Relaxed structures: TiAl(101) on Mg-ended KMgF3(001) (cubic perovskite structure)

The metal film is strained to fit the substrate, and the learned potential PET-MAD placed it. DFT then relaxed the substrate's upper half and the film's two nearest planes, with the rest of the film rigid.

The substrate's slab alone (45 F, 15 K and 15 Mg atoms), relaxed in r2SCAN+rVV10:
75
Lattice="3.9621 3.9621 0 -11.8864 7.9243 0 0 0 30.6952" pbc="T T F"
F -1.981 1.981 5.5
F 1.981 1.981 5.5
F -5.943 5.943 5.5
F -1.981 5.943 5.5
F -5.943 9.905 5.5
K 0 0 5.567
K -3.962 3.962 5.567
K 0.001 3.962 5.567
K -7.924 7.924 5.567
K -3.962 7.924 5.567
Mg -1.981 1.981 7.466
F 0 1.981 7.494
Mg 1.981 1.981 7.466
F -5.943 3.962 7.494
F -1.981 3.962 7.494
F 1.981 3.962 7.494
F -7.924 5.943 7.494
Mg -5.943 5.943 7.466
F -3.962 5.943 7.494
Mg -1.981 5.943 7.466
F 0 5.943 7.494
F -9.905 7.924 7.494
F -5.943 7.924 7.494
F -7.924 9.905 7.494
Mg -5.943 9.905 7.466
K 0 0 9.465
F -1.981 1.981 9.465
F 1.981 1.981 9.465
K -3.962 3.962 9.465
K 0 3.962 9.465
F -5.943 5.943 9.465
F -1.981 5.943 9.465
K -7.924 7.924 9.465
K -3.962 7.924 9.465
F -5.943 9.905 9.465
Mg -1.981 1.981 11.44
Mg 1.981 1.981 11.44
Mg -5.943 5.943 11.44
Mg -1.981 5.943 11.44
Mg -5.943 9.905 11.44
F 0 1.981 11.456
F -5.943 3.962 11.456
F -1.981 3.962 11.456
F 1.981 3.962 11.456
F -7.924 5.943 11.456
F -3.962 5.943 11.456
F 0 5.943 11.456
F -9.905 7.924 11.456
F -5.943 7.924 11.456
F -7.924 9.905 11.456
F -1.981 1.981 13.423
F 1.981 1.981 13.423
F -5.943 5.943 13.423
F -1.981 5.943 13.423
F -5.943 9.905 13.423
K 0 0 13.481
K -3.962 3.962 13.481
K 0 3.962 13.481
K -7.924 7.924 13.481
K -3.962 7.924 13.481
Mg -1.981 1.981 15.359
Mg 1.981 1.981 15.359
Mg -5.943 5.943 15.359
Mg -1.981 5.943 15.359
Mg -5.943 9.905 15.359
F 0 1.981 15.472
F -5.943 3.962 15.472
F -1.981 3.962 15.472
F 1.981 3.962 15.472
F -7.924 5.943 15.472
F -3.962 5.943 15.472
F 0 5.943 15.472
F -9.905 7.924 15.472
F -5.943 7.924 15.472
F -7.924 9.905 15.472

The strained film alone (24 Al and 24 Ti atoms), relaxed in r2SCAN+rVV10:
48
Lattice="3.9621 3.9621 0 -11.8864 7.9243 0 0 0 30.6952" pbc="T T F"
Al 1.788 4.687 17.566
Al -0.854 5.347 17.566
Al -3.495 6.007 17.566
Al -6.137 6.668 17.566
Al -8.778 7.328 17.566
Al -11.419 7.988 17.566
Ti -0.207 2.697 17.722
Ti -2.848 3.357 17.722
Ti -5.49 4.017 17.722
Ti -4.169 8.64 17.722
Ti -6.811 9.3 17.722
Ti -9.452 9.961 17.722
Al 0.929 1.555 19.985
Al -1.713 2.216 19.985
Ti 2.914 3.539 20.001
Ti 0.272 4.2 20.001
Ti -2.369 4.86 20.001
Ti -5.01 5.52 20.001
Ti -7.652 6.181 20.001
Al -0.392 6.838 19.985
Al -3.033 7.498 19.985
Al -5.675 8.159 19.985
Al -8.316 8.819 19.985
Ti -6.331 10.803 20.001
Ti -0.573 1.101 22.321
Al 1.408 3.082 22.321
Al -1.234 3.742 22.321
Al -3.875 4.402 22.321
Al -6.517 5.063 22.321
Ti 0.747 5.723 22.321
Ti -1.894 6.383 22.321
Ti -4.536 7.044 22.321
Ti -7.177 7.704 22.321
Ti -9.818 8.364 22.321
Al -5.196 9.685 22.321
Al -7.837 10.345 22.321
Ti -0.146 2.596 24.629
Ti -2.788 3.257 24.629
Ti -5.429 3.917 24.629
Al 1.835 4.577 24.629
Al -0.806 5.238 24.629
Al -3.448 5.898 24.629
Al -6.089 6.559 24.629
Al -8.731 7.219 24.629
Al -11.372 7.879 24.629
Ti -4.108 8.54 24.629
Ti -6.75 9.2 24.629
Ti -9.391 9.86 24.629
